Relaxed structures from a DFT study of F at the Σ9 (221)[1-10] symmetric tilt grain boundary in fcc Ir

They can include metastable forms and reference structures, such as a clean host or a free molecule. Learned potentials proposed many of the starting structures, and made any amorphous part.

A slab (FIr151), relaxed in r2SCAN with the first 24 atoms held:
152
Lattice="5.4376 8.1564 0 -5.4376 8.1564 0 0 0 36.75" pbc="T T F"
Ir -2.041 6.624 16.655
Ir 0.678 6.623 16.655
Ir 3.397 6.624 16.655
Ir 0.678 14.78 16.655
Ir -0.682 4.281 17.218
Ir 2.037 4.28 17.218
Ir -0.681 12.437 17.218
Ir 2.037 12.437 17.218
Ir 0.678 2.099 17.826
Ir -2.041 10.255 17.826
Ir 0.678 10.255 17.826
Ir 3.397 10.255 17.826
Ir -3.401 6.177 18.92
Ir -0.682 6.177 18.92
Ir 2.037 6.177 18.92
Ir -0.681 14.333 18.92
Ir -4.76 8.358 19.527
Ir -2.041 8.359 19.527
Ir 0.678 8.359 19.527
Ir 3.397 8.359 19.527
Ir -0.682 2.546 20.09
Ir -3.401 10.701 20.09
Ir -0.681 10.702 20.09
Ir 2.037 10.702 20.09
Ir 0.678 1.945 6.501
Ir -2.041 10.101 6.501
Ir 0.678 10.101 6.501
Ir 3.397 10.101 6.5
Ir -3.402 7.926 7.083
Ir -0.683 7.926 7.083
Ir 2.036 7.926 7.083
Ir 4.755 7.926 7.083
Ir -2.043 5.709 7.698
Ir 0.675 5.709 7.698
Ir 3.394 5.709 7.698
Ir 0.675 13.866 7.698
Ir -0.682 3.439 8.207
Ir 2.036 3.439 8.207
Ir -0.682 11.596 8.207
Ir 2.036 11.596 8.207
Ir 0.679 1.146 8.961
Ir -2.04 9.303 8.961
Ir 0.679 9.303 8.961
Ir 3.398 9.302 8.961
Ir -3.4 7.008 9.602
Ir -0.681 7.008 9.602
Ir 2.038 7.008 9.602
Ir -0.681 15.164 9.602
Ir -2.039 4.743 10.196
Ir 0.68 4.743 10.197
Ir -2.039 12.899 10.196
Ir 0.68 12.899 10.197
Ir -0.681 2.491 10.859
Ir -3.4 10.648 10.86
Ir -0.681 10.648 10.86
Ir 2.037 10.648 10.859
Ir -4.762 8.378 11.475
Ir -2.043 8.377 11.475
Ir 0.676 8.377 11.475
Ir 3.395 8.377 11.475
Ir -3.401 6.125 12.144
Ir -0.682 6.124 12.144
Ir 2.037 6.125 12.144
Ir -0.682 14.281 12.144
Ir -2.04 3.884 12.762
Ir 0.679 3.884 12.763
Ir -2.04 12.04 12.763
Ir 0.679 12.04 12.763
Ir -0.682 1.597 13.4
Ir -3.4 9.753 13.4
Ir -0.682 9.753 13.4
Ir 2.037 9.753 13.4
Ir -4.76 7.478 14.069
Ir -2.042 7.478 14.069
Ir 0.677 7.478 14.069
Ir 3.396 7.478 14.069
Ir -3.401 5.225 14.695
Ir -0.683 5.225 14.695
Ir 2.036 5.225 14.695
Ir -0.682 13.382 14.695
Ir 0.678 2.956 15.317
Ir -2.04 11.113 15.318
Ir 0.678 11.112 15.318
Ir 3.397 11.112 15.318
Ir -3.401 8.847 15.96
Ir -0.682 8.846 15.959
Ir 2.037 8.847 15.96
Ir 4.756 8.847 15.96
Ir -2.041 4.767 20.784
Ir 0.678 4.769 20.783
Ir -2.041 12.923 20.779
Ir 0.678 12.925 20.783
Ir -3.4 7.032 21.428
Ir -0.682 7.033 21.428
Ir 2.039 7.033 21.424
Ir -0.682 15.189 21.424
Ir 0.677 1.144 22.046
Ir 0.678 9.301 22.046
Ir 3.397 9.302 22.046
Ir -2.041 9.298 22.065
Ir -0.681 3.396 22.672
Ir 2.037 3.399 22.673
Ir -0.682 11.556 22.674
Ir 2.037 11.553 22.673
Ir -2.041 5.672 23.339
Ir 0.678 5.671 23.342
Ir 3.397 5.669 23.341
Ir 0.678 13.828 23.342
Ir -3.405 7.954 23.994
Ir -0.674 7.954 23.994
Ir 2.041 7.957 23.978
Ir 4.756 7.956 23.978
Ir 0.681 2.044 24.599
Ir -2.04 10.207 24.598
Ir 0.675 10.2 24.598
Ir 3.398 10.197 24.598
Ir -0.68 4.293 25.264
Ir 2.039 4.295 25.266
Ir 2.035 12.449 25.264
Ir -0.683 12.453 25.267
Ir -2.039 6.565 25.889
Ir 0.673 6.566 25.875
Ir 3.398 6.557 25.868
Ir 0.686 14.722 25.876
Ir -3.391 8.827 26.538
Ir -0.686 8.828 26.539
Ir 2.039 8.811 26.542
Ir 4.761 8.811 26.541
Ir 0.701 2.929 27.146
Ir 0.656 11.086 27.145
Ir 3.398 11.081 27.132
Ir -2.039 11.127 27.217
Ir -3.399 5.233 27.765
Ir -0.678 5.234 27.764
Ir 2.055 5.214 27.812
Ir -0.696 13.371 27.811
Ir -2.041 7.541 28.52
Ir 3.397 7.469 28.48
Ir -4.774 7.511 28.565
Ir 0.692 7.512 28.563
Ir -0.679 1.615 29.037
Ir -3.429 9.78 29.018
Ir -0.654 9.778 29.02
Ir 2.033 9.771 29.037
Ir 0.619 3.836 29.62
Ir 0.735 11.994 29.619
Ir -2.041 3.822 29.657
Ir -3.382 6.013 30.227
Ir -0.695 6.011 30.226
Ir 1.997 5.997 30.238
Ir -0.637 14.153 30.24
F 3.398 5.404 31.698
